Relaxed structures from a DFT study of an O vacancy near the interface of SiO2 on 4H-SiC(1-100)

They can include metastable forms and reference structures, such as a clean host or a free molecule. Learned potentials proposed many of the starting structures, and made any amorphous part.

A periodic cell (C160H8O137Si224, charge +1, net moment 1 μB), relaxed in HSE06:
529
Lattice="12.3112 10.0772 0 -12.3112 10.0772 0 -0.1149 0.7693 25.09" pbc="T T T"
Si -4.693 5.179 0.186
C -4.567 7.084 0.242
C 7.712 7.067 0.218
C -7.707 7.201 0.16
C 1.465 7.204 0.238
H -9.266 10.028 0.175
H 3.01 10.045 0.19
Si 4.521 15.362 0.177
C 1.493 17.267 0.239
Si -1.576 5.168 0.344
Si 1.459 5.326 0.317
Si 4.545 5.379 0.274
C 4.572 7.24 0.253
Si -4.665 15.232 0.283
Si -1.586 15.224 0.346
Si 1.475 15.378 0.323
C -1.627 17.112 0.278
C -1.585 7.063 0.359
C 6.071 14.654 1.047
Si 3.054 2.814 1.109
C -3.161 4.554 1.13
Si -9.257 7.766 1.135
Si -6.158 7.778 1.079
Si 6.161 7.788 1.122
Si 6.093 12.768 1.138
Si 3.023 12.872 1.136
C -6.256 14.667 1.08
Si -0.06 17.843 1.123
Si -3.122 2.709 1.233
Si -0.017 2.66 1.152
C -0.015 4.551 1.163
C 3.039 4.708 1.15
Si -3.109 7.77 1.22
Si -0.054 7.779 1.195
Si 3.008 7.795 1.177
Si 9.199 7.761 1.186
C -9.266 9.637 1.201
C -6.149 9.666 1.179
C -3.127 9.667 1.2
C -0.084 9.654 1.208
C 3.031 9.654 1.216
C 6.167 9.663 1.173
C 9.193 9.658 1.19
Si -0.023 12.741 1.173
Si -6.217 12.769 1.161
C -3.15 14.628 1.193
C -0.028 14.628 1.171
C 3.03 14.763 1.192
C -0.077 19.725 1.191
Si -3.126 12.782 1.262
C 1.545 2.105 1.998
Si -10.81 10.277 2.037
Si -7.723 10.284 2.034
Si 4.589 10.295 2.037
C -7.766 12.191 2.009
C 1.522 12.181 2.044
C 4.549 12.188 2.012
C -1.561 2.089 2.071
Si -4.652 10.275 2.109
Si -1.595 10.275 2.115
Si 1.485 10.293 2.062
Si 7.669 10.278 2.102
Si 10.726 10.269 2.101
C -4.684 12.175 2.086
C -1.568 12.167 2.092
C 7.635 12.171 2.067
Si -6.204 5.221 2.877
Si -3.134 5.221 2.92
Si -0.035 5.212 2.946
Si 6.102 5.232 2.919
C -6.17 7.121 2.867
C -0.033 7.112 2.947
C 6.139 7.126 2.894
C 3.036 7.153 2.942
Si -0.038 15.289 2.947
C -3.113 17.196 2.945
C -0.048 17.19 2.902
C 3.05 17.223 2.92
Si 3.043 5.272 2.957
C -3.103 7.116 2.962
Si -3.123 15.301 2.953
Si 3.042 15.336 2.954
Si -1.568 2.71 3.834
Si 1.518 2.712 3.803
C -4.669 4.6 3.801
C -1.584 4.597 3.813
C 1.512 4.603 3.825
C 4.574 4.609 3.812
Si -4.651 7.74 3.822
Si 7.666 7.747 3.83
Si -7.713 7.756 3.791
Si 1.497 7.759 3.845
Si 4.592 7.767 3.808
C -10.814 9.645 3.813
C -7.719 9.648 3.809
C 1.495 9.645 3.833
C 4.591 9.651 3.814
Si -7.746 12.792 3.807
Si -4.662 12.79 3.846
Si 1.509 12.796 3.827
Si 4.569 12.795 3.806
Si 7.65 12.791 3.832
C -4.67 14.679 3.816
C -1.579 14.676 3.835
C 1.504 14.685 3.841
C 4.583 14.684 3.807
Si -1.568 17.819 3.829
Si 1.5 17.831 3.805
Si -1.568 7.74 3.85
C -4.645 9.63 3.858
C -1.576 9.628 3.866
C 7.666 9.633 3.854
C 10.736 9.629 3.853
Si -1.568 12.789 3.852
Si -0.031 0.19 4.719
C -0.024 2.088 4.697
Si -9.268 10.264 4.698
Si -6.19 10.268 4.715
Si -3.109 10.264 4.746
Si -0.034 10.27 4.738
Si 3.043 10.272 4.711
Si 6.122 10.273 4.718
Si 9.205 10.267 4.737
C -9.272 12.162 4.694
C -6.205 12.164 4.693
C -3.112 12.163 4.725
C -0.029 12.166 4.722
C 3.041 12.166 4.705
C 6.111 12.165 4.693
C 9.201 12.163 4.713
Si -4.654 5.23 5.588
Si -1.576 5.229 5.597
Si 1.504 5.231 5.615
Si 4.582 5.234 5.595
C -7.716 7.127 5.573
C -4.644 7.121 5.593
C -1.564 7.119 5.616
C 1.507 7.125 5.616
C 4.593 7.129 5.583
C 7.669 7.124 5.598
Si -4.652 15.31 5.601
Si -1.569 15.308 5.608
Si 1.503 15.31 5.618
Si 4.587 15.308 5.587
C -1.565 17.199 5.602
C 1.504 17.205 5.592
Si -0.034 2.709 6.477
C -3.108 4.598 6.479
C -0.042 4.598 6.49
C 3.048 4.598 6.492
Si -6.18 7.747 6.475
Si -3.104 7.746 6.496
Si -0.033 7.745 6.514
Si 3.054 7.747 6.494
Si 6.132 7.751 6.481
C -9.267 9.633 6.473
C -6.181 9.635 6.48
C -3.095 9.634 6.511
C -0.028 9.633 6.507
C 3.045 9.635 6.486
C 6.128 9.637 6.485
C 9.213 9.636 6.502
Si -9.273 12.784 6.469
Si -6.19 12.784 6.463
Si -3.101 12.786 6.5
Si -0.033 12.788 6.496
Si 3.041 12.787 6.48
Si 6.122 12.785 6.465
Si 9.208 12.786 6.491
C -6.195 14.673 6.466
C -3.105 14.676 6.485
C -0.04 14.677 6.505
C 3.05 14.678 6.495
C 6.119 14.672 6.465
Si -3.1 17.826 6.493
Si -0.031 17.824 6.498
Si 3.053 17.821 6.476
C -0.03 19.712 6.49
Si -7.724 10.26 7.35
C -7.727 12.156 7.32
C -4.649 12.159 7.349
C 4.586 12.157 7.333
C -1.56 2.09 7.387
C 1.495 2.08 7.35
Si -10.805 10.263 7.37
Si -4.639 10.265 7.372
Si -1.556 10.268 7.407
Si 1.508 10.265 7.389
Si 4.586 10.263 7.365
Si 7.672 10.267 7.373
Si 10.753 10.269 7.392
C -1.559 12.167 7.401
C 1.498 12.159 7.369
C 7.663 12.16 7.352
C -6.166 7.115 8.24
C 6.145 7.118 8.245
Si -6.188 15.304 8.236
Si 6.122 15.301 8.237
Si -3.102 5.228 8.263
Si -0.048 5.226 8.28
Si 3.054 5.223 8.282
C -3.096 7.121 8.268
C -0.034 7.118 8.292
C 3.063 7.117 8.274
Si -3.097 15.306 8.266
Si -0.044 15.303 8.288
Si 3.054 15.299 8.286
C -3.095 17.199 8.264
C -0.034 17.196 8.281
C 3.061 17.194 8.261
Si 1.489 2.696 9.121
C -4.655 4.594 9.097
C 1.492 4.586 9.141
Si -7.689 7.728 9.136
Si -4.634 7.746 9.147
Si 4.624 7.732 9.148
Si 7.68 7.749 9.147
C -10.806 9.627 9.146
C -7.712 9.613 9.11
C -4.626 9.632 9.138
C 4.596 9.615 9.131
C 7.684 9.635 9.141
Si -7.718 12.781 9.074
Si -4.645 12.784 9.117
Si 1.492 12.772 9.142
Si 4.592 12.78 9.091
Si 7.664 12.785 9.123
C -4.652 14.671 9.09
Si 1.517 17.817 9.149
Si -1.556 2.712 9.179
C -1.582 4.604 9.204
C 4.61 4.593 9.161
Si -1.576 7.747 9.187
Si 1.517 7.741 9.162
C -1.542 9.636 9.185
C 1.509 9.627 9.167
C 10.762 9.637 9.167
Si -1.552 12.788 9.192
C -1.577 14.681 9.213
C 1.493 14.663 9.157
C 4.609 14.669 9.17
Si -1.574 17.825 9.179
C -9.257 12.12 9.902
C -6.201 12.143 9.944
C 3.056 12.119 9.931
Si -9.246 10.223 9.997
Si 3.062 10.223 10.031
Si -6.18 10.261 9.98
Si -3.088 10.272 10.04
Si 6.133 10.264 9.995
Si 9.223 10.275 10.039
C 6.111 12.147 9.963
C -3.112 12.154 10.011
C 9.2 12.157 10.012
C -0.011 2.093 10.096
Si -0.007 10.266 10.106
C -0.008 12.171 10.121
Si -0.016 20.345 10.075
Si -4.661 5.23 10.847
Si -4.655 15.309 10.835
Si 1.49 5.229 10.909
C -7.642 7.105 10.919
C -4.626 7.13 10.926
C 1.526 7.12 10.936
C 4.673 7.109 10.93
C 7.689 7.131 10.925
Si 1.488 15.305 10.928
C 1.525 17.196 10.926
Si 4.655 5.215 10.974
Si -1.59 5.252 11.014
C -1.593 7.146 10.989
Si -1.585 15.329 11.02
Si 4.651 15.289 10.984
C -1.589 17.224 10.983
Si -9.268 12.771 11.601
Si 3.042 12.761 11.637
C 3.042 4.582 11.732
C -6.167 9.672 11.742
Si -6.239 12.747 11.696
Si 6.072 12.749 11.722
C -3.188 4.562 11.784
Si 3.12 7.689 11.782
Si -6.133 7.799 11.815
Si -0.024 7.751 11.816
Si 6.187 7.8 11.824
C -9.224 9.561 11.773
C 3.083 9.56 11.822
C -3.079 9.691 11.825
C 6.15 9.674 11.757
C 9.235 9.693 11.825
Si -3.094 12.757 11.78
Si 9.216 12.76 11.786
C -6.095 14.619 11.84
C -3.183 14.636 11.772
C 3.039 14.652 11.751
Si -0.021 17.836 11.801
Si 3.118 17.764 11.767
Si -0.004 2.743 11.911
C -0.036 4.637 11.904
Si -3.131 7.816 11.859
C 0.009 9.615 11.911
Si -0.003 12.821 11.943
C 6.212 14.623 11.865
C -0.041 14.721 11.941
Si -3.125 17.895 11.855
C -0.004 19.699 11.869
C 1.624 2.043 12.644
Si -7.711 10.274 12.633
Si -4.655 10.328 12.645
C -7.789 12.163 12.578
C -4.701 12.191 12.612
C 4.524 12.161 12.617
C 7.614 12.193 12.63
C -1.567 2.082 12.7
Si -10.723 10.214 12.672
Si 4.611 10.27 12.663
Si 7.663 10.327 12.66
C 1.623 12.111 12.693
C -1.575 12.156 12.71
Si 1.595 10.199 12.767
Si -1.536 10.284 12.781
Si 10.779 10.288 12.777
O -3.611 4.936 13.139
O -3.605 15.005 13.126
O 3.289 6.917 13.234
O 3.292 16.989 13.216
O -0.081 7.074 13.309
O -0.066 17.184 13.303
Si 2.997 5.325 13.439
O -5.925 7.492 13.442
O 6.403 7.493 13.448
O -3.337 7.563 13.486
Si -5.144 14.505 13.496
Si 7.164 14.515 13.535
Si 2.998 15.4 13.455
O -3.321 17.633 13.481
Si 0.09 5.476 13.589
Si 0.087 15.594 13.628
H -1.633 2.473 13.724
H -1.653 12.539 13.736
O 2.131 2.514 13.926
O -4.988 12.895 13.853
O 7.33 12.9 13.871
H -7.669 9.818 14.036
O 2.129 12.609 13.964
H 4.67 9.809 14.064
Si -8.541 12.847 14.115
O 1.57 5.234 14.172
O -10.527 9.693 14.194
O -4.701 9.725 14.159
O 7.631 9.715 14.17
Si 3.771 12.842 14.164
O 1.57 15.329 14.192
O 4.005 4.393 14.313
Si -4.654 8.099 14.302
Si 7.68 8.089 14.31
O 1.814 9.708 14.321
O -1.449 9.812 14.344
O 10.868 9.823 14.347
O 4.002 14.47 14.344
O -0.91 4.995 14.756
O -5.664 15.167 14.833
O -0.905 15.215 14.848
O -5.645 5.081 14.9
O 4.183 12.124 15.53
O -8.103 12.159 15.482
Si -10.469 8.991 15.643
O 2.867 17.802 15.74
Si 1.815 8.944 15.764
O 2.825 7.658 15.852
O -4.65 7.838 15.894
O 7.705 7.809 15.899
Si -1.076 9.418 15.869
Si -1.064 19.483 15.87
O 0.264 8.495 15.976
O 0.314 18.629 15.958
Si -0.96 4.696 16.343
Si -0.9 14.774 16.404
Si -6.128 15.179 16.371
Si 6.159 15.169 16.436
O 5.148 6.338 16.478
O -1.22 13.188 16.451
O 5.107 16.408 16.549
O -1.341 3.137 16.56
O -2.355 8.774 16.58
O -2.251 18.66 16.556
O -9.937 10.094 16.712
O -0.687 10.712 16.728
O 11.489 10.712 16.776
Si 4.06 7.427 16.898
Si -8.287 7.476 16.866
Si -8.059 12.889 16.925
O -2.139 5.582 16.981
O 2.341 9.92 16.977
Si 4.266 12.812 16.992
O -6.75 13.81 16.965
O 5.566 13.762 16.989
O 3.026 3.847 17.147
O 0.492 4.932 17.067
O 4.717 8.909 17.149
O -7.633 8.965 17.145
O 0.554 14.991 17.123
Si -3.812 8.435 17.178
Si 8.589 8.355 17.178
O 3.062 13.862 17.232
O -4.772 15.288 17.19
O -2.075 15.511 17.222
O -4.825 5.227 17.313
Si -0.548 12.107 17.445
Si -0.591 2.034 17.475
O 0.97 2.426 17.615
Si -8.664 10.117 17.72
O 0.991 12.492 17.737
Si 1.555 3.925 17.784
O 7.961 9.752 17.786
O -4.576 9.702 17.89
Si 3.71 9.98 17.879
O -8.061 11.61 17.925
Si 1.598 13.986 17.874
Si -3.428 5.655 17.957
O 4.252 11.512 17.992
Si -3.468 15.616 18.036
O 3.226 17.163 18.227
O 3.435 6.932 18.321
O -3.629 7.241 18.278
O -3.638 17.236 18.309
O -1.243 12.166 18.892
O -1.136 2.099 18.984
O -3.154 4.639 19.189
O -9.135 9.587 19.179
Si 8.202 10.528 19.242
O -3.479 14.489 19.23
O 1.736 4.35 19.337
O 3.504 9.315 19.38
Si -4.393 10.227 19.441
O 1.795 14.426 19.412
O 9.692 9.906 19.537
O 8.155 12.2 19.458
Si -9.043 8.008 19.559
O -2.838 9.804 19.637
Si 3.088 7.754 19.661
O -4.488 11.877 19.72
O 1.517 7.742 19.961
Si -3.57 3.473 20.245
O -7.595 7.742 20.211
Si -3.762 13.272 20.299
O -5.426 9.346 20.381
O 1.981 17.716 20.436
O -0.712 18.23 20.436
O -0.99 8.035 20.536
Si -1.019 12.188 20.491
Si -0.98 2.147 20.588
Si 1.174 4.339 20.839
Si -1.82 9.403 20.806
Si 10.594 9.398 20.774
O 3.778 6.909 20.905
Si 1.174 14.407 20.896
Si 0.382 7.328 21.02
O -0.81 10.66 21.009
O -2.406 12.795 21.035
O 0.188 13.126 21.004
O -2.307 2.916 21.097
O 0.289 3.018 21.078
O 0.332 5.704 21.097
Si -6.268 8.098 21.05
O 0.353 15.804 21.099
Si 0.546 17.418 21.102
O -5.401 6.738 21.233
O 11.463 10.719 21.176
O -4.439 4.3 21.372
O -4.521 14.039 21.529
O 6.108 5.807 21.67
O 2.458 4.215 21.881
O 9.471 8.977 21.865
O -2.826 9.166 22.043
O 2.401 14.208 21.969
Si -4.502 5.735 22.145
Si 4.802 6.601 22.092
O -3.587 16.593 22.137
Si -4.744 15.445 22.284
O -3.092 6.552 22.356
O 0.727 7.904 22.483
O -6.815 8.404 22.533
O 0.604 17.97 22.61
O 5.247 7.998 22.707
Si -3.223 17.968 22.977
Si -2.998 7.995 23.107
O -9.374 8.974 23.115
O 2.907 9.07 23.205
Si 2.711 4.581 23.415
O 4.08 5.693 23.473
Si 2.727 14.585 23.506
Si 1.36 8.817 23.637
Si -7.841 8.951 23.625
Si 1.415 18.872 23.649
O -4.983 5.511 23.697
Si 4.422 8.943 23.72
O -11.532 10.309 23.7
O 0.696 10.306 23.675
O 5.091 10.414 23.675
O -7.37 10.521 23.772
O 4.076 15.499 23.762
O 1.468 5.478 23.891
O 7.782 8.236 23.915
O 10.507 10.934 23.913
O -4.682 11.012 23.887
O -1.842 10.984 23.919
O 7.682 10.989 23.873
O -4.902 15.335 23.889
O 1.445 15.497 23.922
O -1.907 18.087 23.943
H -1.635 5.527 24.021
O -1.677 8.168 24.046
O -4.35 8.291 23.98
H -1.71 15.534 24.031
O 3.01 3.417 24.509
Si -0.316 1.048 24.57
Si -0.357 11.136 24.585
Si -6.154 11.21 24.579
Si 6.21 11.182 24.562
Si -3.262 11.31 24.629
Si 9.093 11.297 24.622
O 2.853 13.342 24.583
O -0.072 2.668 24.759
O -0.099 12.746 24.786
O -6.37 12.821 24.769
O 5.951 12.78 24.754
O -3.24 12.928 24.849
O 9.104 12.915 24.823
